Relaxed structures from a DFT study of interstitial H in amorphous InGaZnO4

They can include metastable forms and reference structures, such as a clean host or a free molecule. Learned potentials proposed many of the starting structures, and made any amorphous part.

A periodic cell (Ga24HIn24O96Zn24, charge +1), relaxed in HSE06:
169
Lattice="12.747 0 0 0 12.747 0 0 0 12.747" pbc="T T T"
O 2.607 4.348 0.037
In 8.703 1.824 0.091
O 6.802 2.905 0.1
O 9.836 3.583 0.139
O 3.759 7.024 0.216
In 7.02 10.152 0.153
O 8.243 12.281 0.244
O 10.336 6.927 0.283
O 6.656 5.71 0.398
Zn 5.076 2.016 0.493
Ga 9.993 11.523 0.538
O 5.968 8.358 0.587
In 3.354 11.614 0.638
O 11.284 0.105 0.665
O 9.023 9.63 0.652
In 0.299 3.196 0.772
O 1.545 12.632 1.081
O 0.989 6.693 1.151
Zn 3.865 8.717 1.303
O 12.592 10.293 1.423
O 3.988 0.783 1.514
Zn 6.895 7.126 1.748
Zn 3.394 4.058 1.789
Zn 6.712 4.245 1.843
Zn 10.143 3.984 1.992
O 8.286 1.697 2.145
Ga 10.288 6.954 2.119
Zn 12.455 12.193 2.127
O 1.829 2.94 2.209
O 5.08 3.238 2.161
O 11.65 2.747 2.279
Ga 2.22 1.113 2.35
O 7.027 10.388 2.35
O 3.89 10.459 2.418
O 9.663 11.457 2.489
In 7.812 12.472 2.455
O 11.222 5.5 2.625
O 8.516 7.294 2.722
In 8.953 9.426 2.827
O 8.336 4.401 2.924
O 10.91 8.486 2.895
O 3.439 7.793 2.999
In 1.516 6.862 3.128
Ga 12.385 9.54 3.069
Zn 5.095 1.578 3.256
O 6.172 6.062 3.277
Ga 5.483 10.658 3.331
O 0.606 0.825 3.395
O 3.016 5.189 3.423
O 5.948 12.463 3.602
Ga 4.445 6.437 3.739
O 1.102 8.81 3.942
O 11.996 11.111 3.936
O 3.24 1.513 3.988
Ga 11.97 2.153 3.997
In 8.446 2.537 4.084
Zn 2.962 9.652 4.12
Ga 7.998 5.878 4.208
In 2.338 3.438 4.542
O 8.399 0.293 4.554
In 10.091 11.736 4.607
O 10.288 3.319 4.744
In 11.4 5.243 4.677
O 5.124 9.541 4.722
O 6.475 2.06 4.822
O 8.995 9.848 4.842
O 0.483 6.3 4.859
Zn 0.424 12.335 4.873
O 0.303 3.418 4.978
O 9.672 6.386 4.98
O 2.378 11.504 5.007
O 11.274 0.793 5.055
Ga 6.68 0.23 5.387
Ga 3.247 0.332 5.414
O 4.453 6.917 5.49
O 7.638 4.532 5.584
O 3.966 3.629 5.832
Zn 5.885 3.58 5.879
O 7.348 7.214 5.864
Ga 5.75 8.227 5.865
In 9.485 8.19 6.053
O 11.531 8.927 6.139
O 4.89 12.679 6.056
In 0.545 7.909 6.153
O 2.263 1.321 6.614
Zn 9.592 3.868 6.618
Zn 3.759 5.529 6.606
O 2.201 9.064 6.668
O 10.154 11.693 6.734
O 11.426 4.888 6.844
Zn 1.843 10.907 6.814
O 0.172 12.041 6.797
Ga 0.212 3.817 6.964
O 1.924 4.514 7.032
Ga 7.301 5.695 7.129
Zn 11.717 10.525 7.134
O 7.162 12.258 7.106
In 10.94 0.858 7.178
O 5.62 4.948 7.419
O 9.339 2.097 7.481
O 12.565 2.12 7.568
O 5.519 8.833 7.575
Ga 8.621 11.323 7.694
In 3.189 2.849 7.821
O 8.417 9.482 7.795
Ga 1.075 0.602 7.96
O 10.152 7.21 7.967
In 5.256 12.394 8.063
O 8.628 4.727 8.152
O 3.421 6.801 8.226
In 3.587 8.906 8.244
O 0.309 7.144 8.278
O 4.823 1.703 8.399
Ga 11.578 5.934 8.477
O 2.191 11.897 8.451
O 7.015 6.802 8.789
Zn 9.997 8.982 8.896
O 0.12 4.455 8.971
O 11.672 9.954 9.038
In 1.798 5.696 9.058
O 11.941 0.328 9.218
In 5.08 5.949 9.208
O 4.617 10.742 9.175
O 1.805 1.822 9.286
In 6.841 8.895 9.284
O 9.386 11.7 9.322
In 8.785 2.69 9.361
O 3.427 4.33 9.36
In 8.924 6.342 9.54
Zn 0.267 8.544 9.741
In 12.561 2.455 9.841
O 2.155 9.345 9.766
Ga 5.604 1.925 10.048
O 6.838 3.27 10.036
Ga 11.24 11.532 10.032
O 6.127 0.145 10.094
Ga 2.054 11.187 10.135
O 10.659 3.131 10.181
O 10.856 5.913 10.243
O 8.883 8.299 10.388
O 5.07 7.861 10.533
Zn 8.095 12.208 10.692
O 6.923 10.42 10.752
Ga 5.175 11.435 10.829
O 8.677 1.289 10.883
O 1.935 6.7 10.921
Zn 2.545 1.297 11.021
O 0.466 11.341 11.094
Zn 3.648 4.023 11.224
O 5.264 5.227 11.151
Zn 3.148 8.342 11.229
O 3.236 12.185 11.179
O 8.447 5.197 11.282
O 4.311 2.179 11.396
Ga 10.711 4.435 11.469
O 12.318 8.379 11.577
O 10.528 10.836 11.61
Ga 6.821 4.309 11.662
O 0.708 1.92 11.807
In 10.223 8.736 11.931
H 8.61 5.73 12.078
Ga 5.431 6.891 12.186
Zn 0.137 0.088 12.325
O 12.376 4.689 12.275
Zn 0.645 9.789 12.536
Ga 2.192 6.121 12.642
Zn 12.242 6.636 12.558
O 5.287 11.291 12.645
O 2.651 9.646 12.668

A periodic cell (Ga24HIn24O96Zn24, charge +1), relaxed in r2SCAN:
169
Lattice="12.747 0 0 0 12.747 0 0 0 12.747" pbc="T T T"
In 9.478 1.477 0.144
O 3.01 4.551 0.111
O 3.851 7.38 0.137
O 6.641 8.072 0.094
In 7.141 10.111 0.07
O 10.3 3.411 0.226
O 8.328 12.07 0.204
O 10.501 6.828 0.291
Zn 4.925 1.987 0.508
O 11.141 0.167 0.585
O 6.912 5.189 0.589
Ga 10.168 11.21 0.629
In 3.273 11.635 0.62
O 9.139 9.489 0.707
H 7.256 2.384 0.799
In 12.669 3.213 0.792
O 1.098 6.772 1.142
O 1.371 12.576 1.151
O 12.086 10.412 1.294
Zn 7.232 6.845 1.412
Zn 3.386 8.802 1.421
O 3.836 0.756 1.507
Zn 3.287 3.976 1.902
O 8.317 1.682 1.982
O 1.645 2.941 2.001
Zn 10.035 3.971 2.071
Ga 10.408 6.902 2.114
O 5.02 3.129 2.198
Zn 6.53 4.277 2.211
Zn 12.33 12.338 2.187
Ga 2.076 1.168 2.337
O 6.981 10.287 2.276
In 7.794 12.427 2.339
O 11.43 2.585 2.414
O 3.778 10.479 2.427
O 9.637 11.409 2.52
O 11.298 5.409 2.648
O 8.586 7.178 2.689
In 8.906 9.33 2.856
O 8.342 4.33 3.018
O 3.399 7.734 3.015
O 10.925 8.43 2.973
Ga 12.311 9.599 2.997
O 6.188 6.04 3.222
In 1.47 6.838 3.171
Ga 5.433 10.618 3.239
Zn 5.027 1.506 3.283
O 0.539 0.871 3.472
O 2.995 5.129 3.514
O 5.926 12.433 3.519
Ga 4.46 6.404 3.707
O 1.094 8.897 3.754
O 11.988 11.17 3.891
O 3.151 1.586 3.967
Ga 11.886 2.157 4.14
In 8.482 2.441 4.063
Ga 8.021 5.899 4.226
Zn 2.926 9.693 4.254
O 8.365 0.264 4.485
In 10.058 11.714 4.637
In 11.405 5.228 4.733
O 5.063 9.563 4.68
O 6.475 2.041 4.781
In 2.31 3.468 4.784
O 10.251 3.292 4.862
O 0.482 6.346 4.921
O 8.953 9.833 4.852
Zn 0.396 12.342 4.922
O 0.227 3.47 5.009
O 9.694 6.395 4.992
O 2.345 11.542 5.033
O 11.22 0.767 5.168
Ga 6.648 0.206 5.345
Ga 3.195 0.388 5.4
O 4.485 6.91 5.456
O 7.628 4.567 5.595
O 7.355 7.253 5.816
Ga 5.743 8.256 5.812
O 4.059 3.588 5.912
Zn 5.954 3.572 5.881
O 4.854 12.729 6.019
In 9.498 8.199 6.08
O 11.545 8.988 6.1
In 0.556 7.957 6.208
O 2.223 1.409 6.589
Zn 3.818 5.527 6.587
O 2.273 9.106 6.592
Zn 9.546 3.838 6.675
O 10.117 11.694 6.765
O 0.184 12.039 6.831
O 1.946 4.452 6.944
O 11.404 4.925 6.893
Zn 1.861 10.932 6.872
Ga 0.185 3.857 7.038
Ga 7.322 5.749 7.117
Zn 11.703 10.559 7.141
O 7.125 12.247 7.074
In 10.84 0.885 7.31
O 5.651 4.974 7.415
O 5.529 8.91 7.501
O 9.242 2.125 7.622
O 12.522 2.15 7.593
Ga 8.586 11.35 7.732
O 8.421 9.507 7.789
In 3.222 2.871 7.881
Ga 1.035 0.668 7.952
O 10.119 7.245 7.966
O 8.62 4.785 8.133
In 5.224 12.408 8.05
O 3.401 6.796 8.157
O 0.325 7.206 8.283
In 3.629 8.905 8.293
O 2.225 12.007 8.445
O 4.811 1.681 8.46
Ga 11.556 6.014 8.481
O 7.016 6.854 8.779
Zn 9.976 8.979 8.919
O 0.174 4.528 8.955
O 11.637 9.979 9.024
In 1.826 5.759 9.119
O 11.91 0.344 9.228
In 5.101 5.954 9.175
In 6.849 8.94 9.216
O 4.576 10.776 9.175
O 1.799 1.879 9.299
O 3.485 4.392 9.418
O 9.352 11.745 9.356
In 8.769 2.868 9.533
In 8.878 6.292 9.642
Zn 0.222 8.618 9.703
O 2.093 9.435 9.723
In 12.581 2.535 9.887
Ga 11.2 11.548 10.043
Ga 5.579 1.885 10.129
O 6.726 3.278 10.117
Ga 2.029 11.283 10.118
O 6.139 0.131 10.171
O 10.73 3.249 10.159
O 10.911 6.083 10.25
O 4.886 8.046 10.301
O 8.839 8.291 10.383
O 6.937 10.439 10.695
Ga 5.196 11.38 10.837
Zn 8.1 12.295 10.76
O 8.828 1.323 10.973
O 1.967 6.751 10.981
Zn 2.492 1.38 11.066
O 8.7 4.753 11.087
O 0.415 11.419 11.06
O 5.508 5.447 11.18
O 3.195 12.242 11.217
Zn 3.899 4.139 11.266
Zn 2.962 8.505 11.258
O 4.242 2.217 11.418
Ga 10.644 4.569 11.473
O 12.348 8.394 11.54
O 10.566 10.726 11.594
O 0.653 1.943 11.839
Ga 7.037 4.247 11.776
Ga 5.403 7.172 11.905
In 10.229 8.579 11.896
O 12.454 4.731 12.15
Zn 0.128 0.133 12.321
Zn 12.42 6.637 12.441
Zn 0.405 9.93 12.498
O 5.19 11.025 12.632
O 6.733 2.523 12.719
Ga 2.376 6.217 12.702
O 2.364 9.735 12.735

A periodic cell (Ga24HIn24O96Zn24, charge +1), relaxed in HSE06:
169
Lattice="12.747 0 0 0 12.747 0 0 0 12.747" pbc="T T T"
O 2.357 9.743 0.003
In 9.487 1.483 0.15
O 3.071 4.574 0.123
O 3.846 7.397 0.109
O 6.624 8.079 0.103
In 7.132 10.11 0.067
O 10.294 3.408 0.226
O 8.314 12.056 0.204
O 10.503 6.859 0.313
Zn 4.91 1.99 0.512
O 11.128 0.173 0.581
O 6.912 5.197 0.578
Ga 10.161 11.214 0.623
In 3.276 11.633 0.61
O 9.129 9.498 0.704
H 7.257 2.367 0.788
In 12.667 3.197 0.773
O 1.374 12.569 1.147
O 1.109 6.733 1.161
O 12.064 10.429 1.282
Zn 7.229 6.846 1.413
Zn 3.39 8.798 1.421
O 3.835 0.739 1.517
O 1.648 2.913 1.929
Zn 3.271 3.971 1.919
O 8.32 1.666 1.971
Zn 10.046 3.982 2.07
Ga 10.397 6.918 2.131
O 5.016 3.122 2.197
Zn 6.527 4.277 2.195
Zn 12.327 12.345 2.18
Ga 2.076 1.164 2.328
O 6.988 10.293 2.274
In 7.8 12.422 2.333
O 11.446 2.6 2.407
O 3.805 10.478 2.418
O 9.631 11.412 2.519
O 11.274 5.427 2.669
O 8.577 7.192 2.695
In 8.908 9.341 2.851
O 8.338 4.319 3.02
O 3.415 7.69 2.985
O 10.919 8.45 2.968
Ga 12.305 9.614 2.975
O 6.187 6.022 3.234
In 1.481 6.86 3.181
Ga 5.451 10.618 3.247
Zn 5.021 1.507 3.288
O 0.542 0.875 3.462
O 2.989 5.108 3.546
O 5.943 12.432 3.521
O 1.129 8.934 3.638
Ga 4.46 6.382 3.718
O 11.98 11.174 3.886
O 3.143 1.602 3.976
In 8.491 2.432 4.04
Ga 11.895 2.167 4.131
Ga 8.019 5.889 4.226
Zn 2.905 9.758 4.187
O 8.373 0.269 4.475
In 10.058 11.719 4.63
In 11.405 5.236 4.737
O 5.068 9.561 4.677
O 6.497 2.047 4.78
In 2.326 3.472 4.834
O 8.982 9.828 4.844
O 10.244 3.293 4.852
O 0.462 6.399 4.912
Zn 0.389 12.349 4.912
O 0.236 3.476 5
O 9.69 6.396 4.989
O 2.354 11.556 5.037
O 11.218 0.778 5.155
Ga 6.658 0.217 5.338
Ga 3.203 0.401 5.405
O 4.484 6.902 5.458
O 7.629 4.581 5.609
O 7.352 7.263 5.827
Ga 5.732 8.254 5.816
Zn 5.97 3.572 5.894
O 4.863 0.001 6.019
O 4.076 3.577 5.954
In 9.513 8.195 6.066
O 11.558 8.977 6.122
In 0.542 7.927 6.282
O 2.232 1.405 6.601
Zn 3.831 5.529 6.612
Zn 9.529 3.843 6.669
O 2.227 9.096 6.652
O 10.111 11.712 6.756
O 0.182 12.038 6.815
O 1.946 4.427 6.926
O 11.416 4.925 6.886
Zn 1.857 10.935 6.865
Ga 0.186 3.85 7.038
Ga 7.329 5.768 7.125
Zn 11.69 10.569 7.139
O 7.129 12.251 7.065
In 10.841 0.895 7.292
O 5.66 5.003 7.432
O 5.508 8.887 7.511
O 9.261 2.135 7.639
O 12.523 2.143 7.582
Ga 8.589 11.356 7.729
O 8.418 9.518 7.793
Ga 1.029 0.659 7.945
In 3.223 2.863 7.901
O 10.121 7.238 7.954
In 5.242 12.419 8.042
O 8.621 4.797 8.137
O 3.382 6.789 8.179
O 0.317 7.186 8.316
In 3.618 8.896 8.305
O 4.803 1.669 8.483
Ga 11.549 5.998 8.481
O 2.193 11.996 8.452
O 7.028 6.862 8.796
O 0.186 4.513 8.947
Zn 9.971 8.963 8.912
O 11.627 9.977 9.02
O 11.901 0.337 9.208
In 1.821 5.748 9.153
In 5.102 5.978 9.175
In 6.854 8.934 9.2
O 4.572 10.798 9.151
O 1.79 1.874 9.29
O 3.48 4.396 9.417
O 9.344 11.755 9.352
In 8.78 2.861 9.543
In 8.883 6.286 9.648
Zn 0.215 8.626 9.719
O 2.099 9.434 9.74
In 12.577 2.514 9.869
Ga 11.188 11.545 10.031
Ga 5.588 1.873 10.142
O 6.742 3.256 10.127
Ga 2.018 11.282 10.123
O 6.147 0.121 10.173
O 10.739 3.228 10.162
O 10.905 6.052 10.236
O 4.886 8.039 10.29
O 8.868 8.274 10.391
O 6.927 10.409 10.687
Ga 5.206 11.363 10.817
Zn 8.107 12.302 10.77
O 8.829 1.333 10.993
O 1.954 6.734 11
Zn 2.491 1.378 11.054
O 8.707 4.745 11.081
O 0.404 11.419 11.056
O 5.524 5.456 11.164
O 3.179 12.239 11.219
Zn 3.924 4.143 11.264
Zn 2.946 8.498 11.272
O 4.242 2.216 11.416
Ga 10.652 4.549 11.465
O 12.338 8.395 11.552
O 10.557 10.732 11.588
O 0.634 1.936 11.818
Ga 7.049 4.246 11.773
Ga 5.405 7.177 11.896
In 10.229 8.591 11.909
O 12.438 4.73 12.168
Zn 0.125 0.129 12.323
Zn 12.412 6.638 12.479
Zn 0.399 9.938 12.498
O 5.184 11.018 12.609
O 6.722 2.534 12.727
Ga 2.387 6.212 12.715

A periodic cell (Ga24HIn24O96Zn24, charge +1), relaxed in r2SCAN:
169
Lattice="12.747 0 0 0 12.747 0 0 0 12.747" pbc="T T T"
O 2.352 9.739 0
In 9.212 1.467 0.056
O 2.67 4.49 0.057
In 7.095 10.051 0.096
O 3.819 7.313 0.214
O 6.631 7.978 0.161
O 8.292 12.146 0.25
O 10.411 6.83 0.299
Zn 5.182 1.881 0.435
O 9.713 3.524 0.37
O 11.078 0.251 0.592
Ga 10.139 11.278 0.641
In 3.293 11.655 0.627
O 6.698 4.986 0.682
O 9.101 9.548 0.704
In 0.299 3.264 0.807
O 1.033 6.786 1.147
O 1.431 12.652 1.151
O 12.079 10.508 1.291
Zn 7.813 3.567 1.38
Zn 3.35 8.818 1.438
O 3.979 0.797 1.494
Zn 7.027 6.653 1.529
Zn 3.349 4.134 1.806
H 5.691 3.956 1.89
O 8.345 1.716 2.143
O 5.04 3.241 2.092
Ga 10.354 6.931 2.126
O 1.842 2.965 2.213
Zn 10.35 4.017 2.151
Zn 12.326 12.421 2.186
O 6.95 10.287 2.275
Ga 2.192 1.129 2.382
O 11.705 2.674 2.352
O 3.772 10.518 2.436
In 7.787 12.459 2.39
O 9.603 11.419 2.541
O 8.544 7.172 2.65
O 11.422 5.562 2.704
O 10.876 8.492 2.929
In 8.843 9.325 2.86
O 8.545 4.357 3.023
Ga 12.268 9.653 2.975
O 3.362 7.818 3.069
Zn 5.109 1.537 3.25
In 1.423 6.899 3.179
O 6.188 6.16 3.297
Ga 5.425 10.62 3.267
O 3.013 5.215 3.434
O 0.613 0.885 3.495
O 5.949 12.425 3.555
Ga 4.461 6.487 3.729
O 1.055 8.951 3.696
O 11.971 11.22 3.883
O 3.263 1.52 3.971
Ga 11.956 2.201 4.14
In 8.481 2.527 4.19
Ga 7.978 5.87 4.156
Zn 2.898 9.697 4.241
In 2.326 3.447 4.547
O 8.37 0.316 4.573
In 10.042 11.729 4.632
O 5.059 9.569 4.705
O 6.424 2.053 4.773
In 11.407 5.327 4.783
O 10.356 3.333 4.851
O 8.927 9.842 4.858
Zn 0.394 12.349 4.935
O 0.308 3.5 5.041
O 0.513 6.385 4.973
O 9.638 6.406 5.003
O 11.24 0.803 5.132
O 2.333 11.528 5.067
Ga 6.642 0.216 5.375
Ga 3.203 0.366 5.433
O 7.602 4.525 5.535
O 4.42 6.952 5.494
O 3.939 3.639 5.839
Zn 5.857 3.608 5.811
Ga 5.721 8.261 5.85
O 7.322 7.25 5.882
O 4.857 12.7 6.041
In 9.443 8.199 6.106
O 11.511 8.981 6.128
In 0.519 7.951 6.309
O 2.207 1.392 6.598
Zn 3.72 5.559 6.578
Zn 9.625 3.885 6.692
O 2.228 9.104 6.657
O 10.116 11.708 6.753
O 0.151 12.061 6.849
O 11.432 4.959 6.922
Zn 1.83 10.935 6.905
Ga 0.21 3.876 7.04
O 1.934 4.556 7.126
Ga 7.29 5.718 7.083
O 7.119 12.257 7.109
Zn 11.688 10.559 7.158
In 10.855 0.893 7.274
O 5.609 4.946 7.357
O 5.509 8.944 7.53
O 9.29 2.171 7.6
O 12.509 2.18 7.606
Ga 8.578 11.32 7.693
O 8.405 9.475 7.77
In 3.182 2.881 7.858
Ga 1.018 0.684 7.973
O 10.125 7.245 8.019
O 8.611 4.804 8.099
In 5.203 12.391 8.067
O 3.418 6.795 8.217
In 3.611 8.896 8.33
O 4.743 1.665 8.448
O 0.301 7.193 8.355
O 2.188 12.016 8.473
Ga 11.539 5.998 8.578
O 6.949 6.821 8.806
Zn 9.966 9.01 8.937
O 0.103 4.523 9.041
O 11.651 9.986 9.048
In 1.811 5.728 9.121
O 11.871 0.371 9.245
In 5.088 5.856 9.172
In 6.829 8.921 9.229
O 4.534 10.771 9.194
O 1.75 1.897 9.316
O 9.345 11.622 9.335
In 8.732 2.872 9.507
O 3.471 4.358 9.452
In 8.844 6.312 9.631
Zn 0.21 8.611 9.762
O 2.06 9.452 9.753
In 12.508 2.549 9.917
O 6.658 3.32 9.979
Ga 5.548 1.899 10.098
Ga 2 11.294 10.145
Ga 11.18 11.56 10.053
O 6.085 0.129 10.159
O 10.842 6.037 10.335
O 10.644 3.188 10.363
O 4.848 8.1 10.372
O 8.801 8.314 10.382
O 6.919 10.437 10.716
Zn 8.055 12.219 10.682
O 8.805 1.227 10.819
Ga 5.164 11.372 10.845
Zn 2.51 1.375 11.04
O 1.928 6.784 10.967
O 8.552 4.802 11.065
O 0.398 11.464 11.102
O 5.391 5.435 11.221
O 3.194 12.241 11.232
Zn 3.792 4.11 11.319
Zn 2.965 8.53 11.265
O 4.248 2.22 11.435
Ga 10.438 4.553 11.621
O 12.299 8.396 11.589
O 10.541 10.76 11.611
Ga 6.895 4.213 11.708
O 0.71 1.971 11.866
Ga 5.357 7.18 11.929
In 10.176 8.605 11.916
Zn 0.063 0.184 12.35
O 12.216 4.681 12.35
Zn 12.315 6.618 12.481
Zn 0.38 9.948 12.509
O 6.891 2.489 12.613
O 5.171 10.984 12.632
Ga 2.296 6.267 12.687

A periodic cell (Ga24HIn24O96Zn24, charge +1), relaxed in HSE06:
169
Lattice="12.747 0 0 0 12.747 0 0 0 12.747" pbc="T T T"
O 2.35 9.75 0.009
In 9.206 1.465 0.066
O 2.728 4.504 0.051
In 7.083 10.048 0.098
O 3.807 7.33 0.175
O 6.606 7.985 0.175
O 10.413 6.866 0.316
O 8.291 12.153 0.261
Zn 5.163 1.889 0.429
O 9.707 3.511 0.371
O 11.07 0.26 0.592
Ga 10.133 11.289 0.635
In 3.296 11.655 0.62
O 6.696 4.989 0.673
O 9.087 9.563 0.698
In 0.271 3.235 0.802
O 1.436 12.649 1.15
O 1.045 6.747 1.16
O 12.059 10.525 1.277
Zn 7.807 3.569 1.375
Zn 3.353 8.815 1.432
O 3.976 0.785 1.504
Zn 7.021 6.651 1.537
Zn 3.329 4.127 1.82
H 5.676 3.949 1.859
O 8.339 1.707 2.143
O 5.034 3.238 2.079
Ga 10.342 6.944 2.137
O 1.825 2.952 2.174
Zn 10.343 4.017 2.153
Zn 12.321 12.428 2.184
O 6.959 10.294 2.273
Ga 2.19 1.133 2.376
O 11.699 2.675 2.357
O 3.799 10.516 2.425
In 7.796 12.456 2.39
O 9.599 11.422 2.544
O 11.387 5.568 2.721
O 8.538 7.185 2.657
O 10.871 8.508 2.921
In 8.847 9.335 2.854
O 8.531 4.348 3.03
O 3.373 7.789 3.047
Ga 12.259 9.668 2.951
In 1.432 6.919 3.181
Zn 5.106 1.539 3.255
O 6.189 6.16 3.311
Ga 5.443 10.619 3.273
O 0.614 0.888 3.489
O 3.012 5.197 3.461
O 1.083 8.983 3.584
O 5.967 12.424 3.555
Ga 4.462 6.477 3.741
O 11.964 11.221 3.88
O 3.255 1.538 3.975
Ga 11.964 2.208 4.14
In 8.49 2.517 4.172
Ga 7.975 5.864 4.16
Zn 2.882 9.75 4.172
O 8.379 0.321 4.57
In 2.341 3.452 4.582
In 10.042 11.732 4.628
O 5.069 9.568 4.702
O 6.441 2.059 4.772
O 10.35 3.338 4.847
In 11.396 5.339 4.786
O 8.951 9.838 4.849
Zn 0.389 12.353 4.927
O 0.324 3.498 5.038
O 0.485 6.436 4.956
O 9.632 6.413 5.005
O 11.241 0.811 5.127
O 2.345 11.54 5.067
Ga 6.651 0.226 5.369
Ga 3.211 0.379 5.436
O 4.422 6.949 5.497
O 7.604 4.54 5.551
Zn 5.871 3.61 5.829
O 3.951 3.631 5.869
O 7.321 7.265 5.902
Ga 5.715 8.262 5.856
O 4.865 12.719 6.041
In 9.447 8.2 6.1
O 11.517 8.967 6.154
In 0.502 7.926 6.368
O 2.219 1.387 6.61
Zn 3.735 5.559 6.599
Zn 9.611 3.889 6.691
O 2.182 9.095 6.716
O 10.113 11.722 6.744
O 0.153 12.058 6.836
O 11.444 4.956 6.914
Zn 1.831 10.938 6.898
Ga 0.213 3.868 7.04
O 1.935 4.543 7.123
Ga 7.297 5.734 7.094
O 7.121 12.253 7.097
Zn 11.678 10.567 7.159
In 10.859 0.899 7.262
O 5.617 4.971 7.375
O 5.496 8.924 7.545
O 9.312 2.177 7.617
O 12.513 2.172 7.599
Ga 8.582 11.324 7.688
O 8.409 9.483 7.772
In 3.181 2.875 7.871
Ga 1.015 0.675 7.97
O 10.125 7.23 8.014
O 8.611 4.812 8.105
In 5.22 12.401 8.059
O 3.403 6.796 8.232
In 3.604 8.895 8.341
O 0.293 7.172 8.379
O 4.739 1.657 8.459
O 2.161 12.006 8.482
Ga 11.534 5.979 8.579
O 6.963 6.829 8.826
Zn 9.97 8.987 8.929
O 0.109 4.507 9.034
O 11.643 9.983 9.047
In 1.809 5.713 9.131
O 11.867 0.363 9.228
In 5.085 5.892 9.171
In 6.842 8.916 9.219
O 4.533 10.791 9.173
O 1.744 1.894 9.311
O 9.34 11.64 9.325
O 3.476 4.366 9.441
In 8.747 2.856 9.517
In 8.851 6.304 9.64
Zn 0.21 8.612 9.775
O 2.068 9.45 9.769
In 12.51 2.533 9.902
O 6.684 3.292 9.984
Ga 11.169 11.557 10.041
Ga 5.56 1.888 10.099
O 6.093 0.119 10.152
Ga 1.993 11.29 10.151
O 10.838 6.003 10.325
O 10.656 3.164 10.364
O 4.851 8.088 10.362
O 8.828 8.298 10.388
O 6.915 10.413 10.713
Zn 8.06 12.221 10.684
O 8.804 1.233 10.839
Ga 5.172 11.362 10.827
Zn 2.51 1.372 11.033
O 1.908 6.765 10.971
O 8.563 4.79 11.063
O 0.392 11.463 11.098
O 5.416 5.441 11.2
O 3.185 12.237 11.233
Zn 3.825 4.114 11.303
Zn 2.955 8.516 11.275
O 4.253 2.216 11.421
Ga 10.445 4.527 11.614
O 12.288 8.399 11.599
O 10.529 10.771 11.605
Ga 6.909 4.207 11.704
O 0.695 1.968 11.856
Ga 5.361 7.179 11.921
In 10.175 8.623 11.927
Zn 0.059 0.179 12.35
O 12.197 4.673 12.381
Zn 12.305 6.618 12.512
Zn 0.378 9.956 12.509
O 6.882 2.497 12.618
O 5.171 10.99 12.615
Ga 2.298 6.255 12.684
